Relaxed surfaces of Fe2Co3 (I4/mmm)

Miller indices refer to the conventional cell with roughly a = 2.8 Å, c = 14.2 Å. A slab's termination, or an adsorbate's site, needn't be the most stable one. Unless it was free, the lattice is the bulk crystal's, which may come from another functional.

A (110) slab (15 Co and 10 Fe atoms, net moment 54.3 μB), relaxed in RPBE:
25
Lattice="4.0486 0 0 -2.0243 7.1584 0 0 0 22.2372" pbc="T T F"
Fe 2.024 1.432 7.027
Fe 0 5.727 7.027
Co 0 0 7.163
Co 0 2.865 7.17
Co 2.024 4.293 7.17
Co 2.024 0 9.075
Fe 0 1.439 9.084
Co 2.024 2.818 9.078
Co 0 4.34 9.078
Fe 2.024 5.72 9.084
Co 0 0 11.119
Fe 2.024 1.44 11.119
Co 0 2.843 11.119
Co 2.024 4.316 11.119
Fe 0 5.719 11.119
Co 2.024 0 13.162
Fe 0 1.439 13.153
Co 2.024 2.818 13.159
Co 0 4.34 13.159
Fe 2.024 5.72 13.153
Co 0 0 15.074
Co 0 2.865 15.068
Co 2.024 4.293 15.068
Fe 2.024 1.432 15.21
Fe 0 5.727 15.21

A (110) slab with O added as an adsorbate (30 Co, 20 Fe and 1 O atoms, net moment 108.8 μB), relaxed in RPBE with the first 30 atoms held:
51
Lattice="2.0243 7.1584 0 -8.0972 0 0 0 0 22.2372" pbc="T T F"
Fe -6.073 1.432 5.777
Fe -2.024 1.432 5.777
Fe -4.049 5.727 5.777
Fe 0 5.727 5.777
Co -4.049 0 5.913
Co 0 0 5.913
Co -4.049 2.865 5.92
Co 0 2.865 5.92
Co -6.073 4.293 5.92
Co -2.024 4.293 5.92
Co -6.073 0 7.825
Co -2.024 0 7.825
Fe -4.049 1.439 7.834
Fe 0 1.439 7.834
Co -6.073 2.818 7.828
Co -2.024 2.818 7.828
Co -4.049 4.34 7.828
Co 0 4.34 7.828
Fe -6.073 5.72 7.834
Fe -2.024 5.72 7.834
Co -4.049 0 9.869
Co 0 0 9.869
Fe -6.073 1.44 9.869
Fe -2.024 1.44 9.869
Co -4.049 2.843 9.869
Co 0 2.843 9.869
Co -6.073 4.316 9.869
Co -2.024 4.316 9.869
Fe -4.049 5.719 9.869
Fe 0 5.719 9.869
Co -6.073 0 11.931
Co -2.024 0 11.898
Fe -4.043 1.432 11.912
Fe -0.005 1.425 11.908
Co -6.073 2.814 11.903
Co -2.023 2.822 11.895
Co -4.048 4.344 11.903
Co -0.001 4.336 11.895
Fe -6.079 5.727 11.912
Fe -2.019 5.733 11.908
Co -4.062 2.878 13.804
Co 0.014 2.877 13.79
Co -6.06 4.281 13.804
Co -2.038 4.281 13.79
Co -0.005 0.002 13.886
Co -2.019 7.157 13.886
Fe -6.074 1.428 13.957
Fe -2.022 1.533 13.993
Fe -0.002 5.625 13.993
Fe -4.047 5.73 13.957
O -2.024 0 15.067

A (110) slab with O added as an adsorbate (30 Co, 20 Fe and 1 O atoms, net moment 108.6 μB), relaxed in RPBE with the first 30 atoms held:
51
Lattice="2.0243 7.1584 0 -8.0972 0 0 0 0 22.2372" pbc="T T F"
Fe -6.073 1.432 5.777
Fe -2.024 1.432 5.777
Fe -4.049 5.727 5.777
Fe 0 5.727 5.777
Co -4.049 0 5.913
Co 0 0 5.913
Co -4.049 2.865 5.92
Co 0 2.865 5.92
Co -6.073 4.293 5.92
Co -2.024 4.293 5.92
Co -6.073 0 7.825
Co -2.024 0 7.825
Fe -4.049 1.439 7.834
Fe 0 1.439 7.834
Co -6.073 2.818 7.828
Co -2.024 2.818 7.828
Co -4.049 4.34 7.828
Co 0 4.34 7.828
Fe -6.073 5.72 7.834
Fe -2.024 5.72 7.834
Co -4.049 0 9.869
Co 0 0 9.869
Fe -6.073 1.44 9.869
Fe -2.024 1.44 9.869
Co -4.049 2.843 9.869
Co 0 2.843 9.869
Co -6.073 4.316 9.869
Co -2.024 4.316 9.869
Fe -4.049 5.719 9.869
Fe 0 5.719 9.869
Co -6.075 0 11.912
Fe -4.043 1.443 11.895
Fe -0.006 1.425 11.914
Co -6.08 2.818 11.895
Co -2.027 2.813 11.914
Co -4.054 4.338 11.901
Co -0.005 4.349 11.909
Fe -6.078 5.73 11.916
Fe -2.021 5.718 11.893
Co -0.006 7.157 11.911
Co -4.03 2.864 13.804
Co 0.009 2.897 13.793
Co -6.057 4.262 13.796
Co -2.013 4.294 13.802
Co -2.085 7.156 13.801
Co -8.026 0.004 13.888
Fe -6.067 1.449 13.943
Fe -4.045 5.708 13.947
Fe -2.022 1.46 14.036
Fe 0.004 5.698 14.036
O 0.58 7.157 15.098

A (110) slab (30 Co and 20 Fe atoms, net moment 108.3 μB), relaxed in RPBE with the first 30 atoms held:
50
Lattice="2.0243 7.1584 0 -8.0972 0 0 0 0 22.2372" pbc="T T F"
Fe -6.073 1.432 5.777
Fe -2.024 1.432 5.777
Fe -4.049 5.727 5.777
Fe 0 5.727 5.777
Co -4.049 0 5.913
Co 0 0 5.913
Co -4.049 2.865 5.92
Co 0 2.865 5.92
Co -6.073 4.293 5.92
Co -2.024 4.293 5.92
Co -6.073 0 7.825
Co -2.024 0 7.825
Fe -4.049 1.439 7.834
Fe 0 1.439 7.834
Co -6.073 2.818 7.828
Co -2.024 2.818 7.828
Co -4.049 4.34 7.828
Co 0 4.34 7.828
Fe -6.073 5.72 7.834
Fe -2.024 5.72 7.834
Co -4.049 0 9.869
Co 0 0 9.869
Fe -6.073 1.44 9.869
Fe -2.024 1.44 9.869
Co -4.049 2.843 9.869
Co 0 2.843 9.869
Co -6.073 4.316 9.869
Co -2.024 4.316 9.869
Fe -4.049 5.719 9.869
Fe 0 5.719 9.869
Co -6.073 0 11.911
Co -2.024 0 11.911
Fe -4.048 1.44 11.903
Fe 0 1.439 11.902
Co -6.073 2.818 11.907
Co -2.024 2.817 11.908
Co -4.048 4.341 11.908
Co 0 4.341 11.908
Fe -6.073 5.719 11.903
Fe -2.024 5.719 11.903
Co -4.047 0 13.822
Co -0.001 0 13.82
Co -4.049 2.866 13.815
Co 0 2.865 13.816
Co -6.073 4.293 13.816
Co -2.025 4.293 13.816
Fe -6.073 1.431 13.96
Fe -2.024 1.431 13.96
Fe -4.049 5.727 13.96
Fe -0.001 5.727 13.96
